Relaxed crystal structures

FeTe2 (P-3m1), relaxed in r2SCAN+rVV10:
{"group": "P-3m1", "cell": {"a": 3.85, "c": 5.737}, "sites": [["Fe", "1a", 0, 0, 0], ["Te", "2d", "1/3", "2/3", 0.252]]}

FeSe2 (P-3m1), relaxed in r2SCAN+rVV10:
{"group": "P-3m1", "cell": {"a": 3.532, "c": 5.407}, "sites": [["Fe", "1a", 0, 0, 0], ["Se", "2d", "1/3", "2/3", 0.2495]]}

Co2Ni (P-3m1), relaxed in r2SCAN+rVV10:
{"group": "P-3m1", "cell": {"a": 2.454, "c": 6.046}, "sites": [["Ni", "1a", 0, 0, 0], ["Co", "2d", "1/3", "2/3", 0.3355]]}

Co2Pd (P-3m1), relaxed in r2SCAN:
{"group": "P-3m1", "cell": {"a": 2.613, "c": 6.252}, "sites": [["Pd", "1a", 0, 0, 0], ["Co", "2d", "1/3", "2/3", 0.3495]]}

Co2Zn (P-3m1), relaxed in r2SCAN+rVV10:
{"group": "P-3m1", "cell": {"a": 2.53, "c": 6.167}, "sites": [["Zn", "1a", 0, 0, 0], ["Co", "2d", "1/3", "2/3", 0.3443]]}

Co2Pt (P-3m1), relaxed in r2SCAN:
{"group": "P-3m1", "cell": {"a": 2.638, "c": 6.263}, "sites": [["Pt", "1a", 0, 0, 0], ["Co", "2d", "1/3", "2/3", 0.3508]]}

Co2Rh (P-3m1), relaxed in r2SCAN+rVV10:
{"group": "P-3m1", "cell": {"a": 2.587, "c": 6.191}, "sites": [["Rh", "1a", 0, 0, 0], ["Co", "2d", "1/3", "2/3", 0.3428]]}

Ni2Cu (P-3m1), relaxed in r2SCAN:
{"group": "P-3m1", "cell": {"a": 2.474, "c": 6.104}, "sites": [["Cu", "1a", 0, 0, 0], ["Ni", "2d", "1/3", "2/3", 0.3376]]}

NiPd2 (P-3m1), relaxed in r2SCAN+rVV10:
{"group": "P-3m1", "cell": {"a": 2.718, "c": 6.394}, "sites": [["Ni", "1a", 0, 0, 0], ["Pd", "2d", "1/3", "2/3", 0.3177]]}

Ni2Pd (P-3m1), relaxed in r2SCAN+rVV10:
{"group": "P-3m1", "cell": {"a": 2.608, "c": 6.164}, "sites": [["Pd", "1a", 0, 0, 0], ["Ni", "2d", "1/3", "2/3", 0.3476]]}
